K2CdGeSeS3 (Cm)

This crystal was derived from K2CdGeSe4 (I-42m; itself a constructed crystal) by replacing 75% of the Se by S in an ordered pattern.

HSE06: hybrid DFT (VASP), gave the structure
r2SCAN: meta-GGA DFT (VASP), relaxed for itself
PET-OMat-S: machine-learned potential, relaxed for itself

Computing times, on virtual CPUs of a shared Intel Xeon server
Method | k-points | One run
HSE06 (VASP) | 3×3×3 | not given
r2SCAN (VASP) | 5×5×5 | not given
SCAN (GPAW) | 5×5×5 | 11 min on 2 CPUs
mTASK (VASP) | 5×5×5 | not given
B3LYP (VASP) | 3×3×3 | not given
PET-OMat-S | n/a | under 1 s on 1 CPU
One run is the wall time to compute the 8-atom cell from scratch, at fixed geometry with those k-points, plus any analysis of its bands, orbitals and charges, which differs between methods. Semilocal runs correct the energies, forces and stresses of HSE06 (VASP) for a coarse k-mesh, and a single run's time leaves them out.

The formation energy's elemental references include the S8 molecule. The HSE06 k-mesh is coarse, which can put its gap about 0.05 eV off. A review of the runs doubts the harmonic-mean electron mass from LDA (VASP), as the result may owe much to the strain of another method's geometry.

data_K2CdGeSeS3
_symmetry_space_group_name_H-M 'Cm'
_symmetry_Int_Tables_number 8
_cell_length_a 6.687
_cell_length_b 11.225
_cell_length_c 6.446
_cell_angle_alpha 90
_cell_angle_beta 120.52
_cell_angle_gamma 90
loop_
_atom_site_label
_atom_site_fract_x
_atom_site_fract_y
_atom_site_fract_z
K1 0.248 0.2434 0.4972
Ge1 0.4953 0 0.9986
S1 0.5554 0 0.6876
S2 0.2881 0.1558 0.9988
Se1 0.8801 0 0.3328
Cd1 0.997 0 0.9891

Property | Method and value
Band gap (eV) | HSE06 gives 3.52, r2SCAN gives 2.76
Formation energy (eV/atom) | HSE06 gives −0.922, r2SCAN gives −1.006, PET-OMat-S gives −0.838
Volume per atom (Å³) | HSE06 gives 26.05, r2SCAN gives 25.50, PET-OMat-S gives 26.69
Bulk modulus (GPa) | PET-OMat-S gives 22
Harmonic-mean electron mass (m_e) | r2SCAN gives 0.562

In HSE06 the valence edge is mainly S p and Se p. LDA in the program VASP disagrees on the harmonic-mean electron mass, giving 0.259 m_e.

At 0 K, PET-OMat-S finds no imaginary vibration in a supercell of 64 atoms. Its HSE06 energy of mixing from K2CdGeSe4 and K2CdGeS4 in the I-42m structure is +3 meV/atom.